Relaxed structures: Fm-3m YN(100) on F-43m InP(110)

6 cells of YN(100) on 3 of InP(110), with [011] along [1-1-2]; the film is strained by +4.3% and −1.7% in the plane and −0.4% along its normal. The learned potential PET-MAD placed the film on the substrate, for up to three pairs of terminations. DFT then relaxed up to 6 Å on each side of the interface, with the rest of the substrate held and the rest of the film rigid, and the same atoms of each slab alone.

The interface (33 In, 60 N, 33 P and 60 Y atoms), relaxed in r2SCAN+rVV10:
186
Lattice="4.162 5.886 0 -8.3241 5.886 0 0 0 60.48" pbc="T T F"
P -2.083 4.235 7.508
P 2.079 4.235 7.508
P -2.083 10.121 7.508
In -4.165 5.468 8.169
In -0.003 5.468 8.169
In -4.165 11.354 8.169
In -2.078 2.93 9.728
In -6.24 8.816 9.728
In -2.078 8.816 9.728
P 0.002 1.466 9.828
P -4.16 7.352 9.828
P 0.002 7.352 9.828
P -2.08 4.383 11.862
P 2.082 4.383 11.862
In -4.16 5.865 11.922
In 0.002 5.865 11.922
P -2.08 10.269 11.862
In -4.16 11.752 11.922
P 0 1.472 13.968
In -2.081 2.943 13.968
In 2.081 2.943 13.968
P -4.162 7.357 13.968
P 0 7.357 13.968
In -2.081 8.829 13.968
In 0 0 16.049
P -6.243 4.414 16.049
P -2.081 4.415 16.049
P 2.081 4.415 16.049
In -4.162 5.886 16.049
In 0 5.886 16.049
P 0 1.472 18.13
In -2.081 2.943 18.13
In 2.081 2.943 18.13
P -4.162 7.357 18.13
P 0 7.357 18.13
In -2.081 8.829 18.13
In 0 0 20.211
P -6.243 4.414 20.211
P -2.081 4.415 20.211
P 2.081 4.415 20.211
In -4.162 5.886 20.211
In 0 5.886 20.211
P 0 1.472 22.292
In -2.081 2.943 22.292
In 2.081 2.943 22.292
P -4.162 7.357 22.292
P 0 7.357 22.292
In -2.081 8.829 22.292
P 2.076 4.412 24.349
P -2.068 4.475 24.332
In -4.161 11.749 24.334
In -4.181 5.904 24.424
In 0.031 5.929 24.424
P -2.082 10.271 24.379
P -0.061 1.524 26.382
In 2.06 2.917 26.399
In -2.104 8.716 26.405
In -2.085 3.113 26.461
P 0.072 7.401 26.546
P -4.209 7.302 26.58
In -4.139 11.419 28.029
P -2.087 10.105 28.499
P 2.117 4.215 28.551
P -1.98 4.402 28.616
In -4.175 5.638 28.637
In 0.213 5.923 28.646
N 0.502 6.444 30.91
Y -3.912 2.972 31.084
N -4.257 5.57 31.068
Y -1.149 0.984 31.234
Y 0.795 3.787 31.152
Y -6.736 4.979 31.193
Y -1.895 5.997 31.183
Y -4.595 8.025 31.175
N -7.118 7.368 31.271
N -2.206 8.276 31.319
N -1.465 3.282 31.378
N -4.817 10.386 31.358
N -3.947 2.988 33.491
N 0.913 3.986 33.549
N -4.658 7.878 33.55
N -1.225 0.969 33.584
Y -1.548 3.468 33.583
N -6.643 4.967 33.599
Y -4.298 5.457 33.555
N -1.844 5.916 33.553
Y 0.552 6.39 33.585
Y -7.05 7.39 33.591
Y -2.187 8.412 33.569
Y -5.01 10.34 33.591
Y -1.169 1.018 35.999
Y -3.944 2.98 35.999
N -1.516 3.471 35.999
Y 0.912 3.961 35.999
Y -6.718 4.942 35.999
N -4.29 5.433 35.999
Y -1.863 5.923 35.999
N 0.565 6.414 35.999
N -7.065 7.395 35.999
Y -4.637 7.885 35.999
N -2.209 8.376 35.999
N -4.984 10.338 35.999
N -1.169 1.018 38.431
N -3.944 2.98 38.431
Y -1.516 3.471 38.431
N 0.912 3.961 38.431
N -6.718 4.942 38.431
Y -4.29 5.433 38.431
N -1.863 5.923 38.431
Y 0.565 6.414 38.431
Y -7.065 7.395 38.431
N -4.637 7.885 38.431
Y -2.209 8.376 38.431
Y -4.984 10.338 38.431
Y -1.169 1.018 40.864
Y -3.944 2.98 40.864
N -1.516 3.471 40.864
Y 0.912 3.961 40.864
Y -6.718 4.942 40.864
N -4.29 5.433 40.864
Y -1.863 5.923 40.864
N 0.565 6.414 40.864
N -7.065 7.395 40.864
Y -4.637 7.885 40.864
N -2.209 8.376 40.864
N -4.984 10.338 40.864
N -1.169 1.018 43.296
N -3.944 2.98 43.296
Y -1.516 3.471 43.296
N 0.912 3.961 43.296
N -6.718 4.942 43.296
Y -4.29 5.433 43.296
N -1.863 5.923 43.296
Y 0.565 6.414 43.296
Y -7.065 7.395 43.296
N -4.637 7.885 43.296
Y -2.209 8.376 43.296
Y -4.984 10.338 43.296
Y -1.169 1.018 45.728
Y -3.944 2.98 45.728
N -1.516 3.471 45.728
Y 0.912 3.961 45.728
Y -6.718 4.942 45.728
N -4.29 5.433 45.728
Y -1.863 5.923 45.728
N 0.565 6.414 45.728
N -7.065 7.395 45.728
Y -4.637 7.885 45.728
N -2.209 8.376 45.728
N -4.984 10.338 45.728
N -1.169 1.018 48.16
N -3.944 2.98 48.16
Y -1.516 3.471 48.16
N 0.912 3.961 48.16
N -6.718 4.942 48.16
Y -4.29 5.433 48.16
N -1.863 5.923 48.16
Y 0.565 6.414 48.16
Y -7.065 7.395 48.16
N -4.637 7.885 48.16
Y -2.209 8.376 48.16
Y -4.984 10.338 48.16
Y -1.165 1.018 50.597
Y -3.94 2.98 50.597
N -1.52 3.471 50.613
Y 0.916 3.961 50.597
Y -6.715 4.942 50.597
N -4.294 5.433 50.613
Y -1.859 5.923 50.597
N 0.561 6.414 50.613
N -7.069 7.395 50.613
Y -4.634 7.885 50.597
N -2.213 8.376 50.613
N -4.988 10.338 50.613
N -1.171 1.017 52.923
N -3.946 2.979 52.923
N 0.91 3.96 52.923
N -6.721 4.941 52.923
N -1.865 5.922 52.923
N -4.64 7.884 52.923
Y -1.516 3.468 52.954
Y -4.29 5.43 52.954
Y 0.565 6.411 52.954
Y -7.065 7.392 52.954
Y -2.209 8.373 52.954
Y -4.984 10.335 52.954

The strained slab of Fm-3m YN(100) alone (60 N and 60 Y atoms), relaxed in r2SCAN+rVV10:
120
Lattice="4.162 5.886 0 -8.3241 5.886 0 0 0 35.84" pbc="T T F"
Y -1.163 1.022 7.052
Y -3.937 2.984 7.051
N -1.509 3.476 7.091
Y 0.918 3.964 7.051
Y -6.712 4.945 7.052
N -4.285 5.438 7.091
Y -1.855 5.927 7.052
N 0.571 6.419 7.091
N -7.059 7.401 7.091
Y -4.631 7.888 7.051
N -2.203 8.381 7.091
N -4.978 10.343 7.091
N -1.163 1.023 9.393
N -3.937 2.986 9.394
Y -1.509 3.474 9.412
N 0.919 3.966 9.394
N -6.712 4.947 9.394
Y -4.283 5.435 9.412
N -1.856 5.928 9.393
Y 0.573 6.416 9.412
Y -7.058 7.397 9.412
N -4.631 7.891 9.394
Y -2.202 8.379 9.412
Y -4.977 10.34 9.412
Y -1.162 1.023 11.841
Y -3.937 2.985 11.841
N -1.509 3.475 11.841
Y 0.919 3.966 11.841
Y -6.712 4.947 11.841
N -4.284 5.437 11.841
Y -1.856 5.928 11.841
N 0.572 6.418 11.841
N -7.058 7.399 11.841
Y -4.63 7.89 11.841
N -2.203 8.38 11.841
N -4.977 10.342 11.841
N -1.162 1.023 14.274
N -3.937 2.985 14.274
Y -1.509 3.475 14.274
N 0.919 3.966 14.274
N -6.712 4.947 14.274
Y -4.284 5.437 14.274
N -1.856 5.928 14.274
Y 0.572 6.418 14.274
Y -7.058 7.399 14.274
N -4.63 7.89 14.274
Y -2.203 8.38 14.274
Y -4.977 10.342 14.274
Y -1.162 1.023 16.706
Y -3.937 2.985 16.706
N -1.509 3.475 16.706
Y 0.919 3.966 16.706
Y -6.712 4.947 16.706
N -4.284 5.437 16.706
Y -1.856 5.928 16.706
N 0.572 6.418 16.706
N -7.058 7.399 16.706
Y -4.63 7.89 16.706
N -2.203 8.38 16.706
N -4.977 10.342 16.706
N -1.162 1.023 19.138
N -3.937 2.985 19.138
Y -1.509 3.475 19.138
N 0.919 3.966 19.138
N -6.712 4.947 19.138
Y -4.284 5.437 19.138
N -1.856 5.928 19.138
Y 0.572 6.418 19.138
Y -7.058 7.399 19.138
N -4.63 7.89 19.138
Y -2.203 8.38 19.138
Y -4.977 10.342 19.138
Y -1.162 1.023 21.57
Y -3.937 2.985 21.57
N -1.509 3.475 21.57
Y 0.919 3.966 21.57
Y -6.712 4.947 21.57
N -4.284 5.437 21.57
Y -1.856 5.928 21.57
N 0.572 6.418 21.57
N -7.058 7.399 21.57
Y -4.63 7.89 21.57
N -2.203 8.38 21.57
N -4.977 10.342 21.57
N -1.162 1.023 24.003
N -3.937 2.985 24.003
Y -1.509 3.475 24.003
N 0.919 3.966 24.003
N -6.712 4.947 24.003
Y -4.284 5.437 24.003
N -1.856 5.928 24.003
Y 0.572 6.418 24.003
Y -7.058 7.399 24.003
N -4.63 7.89 24.003
Y -2.203 8.38 24.003
Y -4.977 10.342 24.003
Y -1.159 1.022 26.439
Y -3.933 2.985 26.439
Y 0.922 3.966 26.439
Y -6.708 4.947 26.439
Y -1.852 5.928 26.439
Y -4.627 7.889 26.439
N -1.513 3.476 26.456
N -4.288 5.438 26.456
N 0.568 6.419 26.456
N -7.062 7.4 26.456
N -2.207 8.381 26.456
N -4.981 10.343 26.456
N -1.165 1.021 28.766
N -3.939 2.983 28.766
Y -1.509 3.473 28.796
N 0.916 3.964 28.766
N -6.714 4.945 28.766
Y -4.283 5.435 28.796
N -1.858 5.926 28.766
Y 0.572 6.416 28.796
Y -7.058 7.397 28.796
N -4.633 7.888 28.766
Y -2.202 8.378 28.796
Y -4.977 10.34 28.796
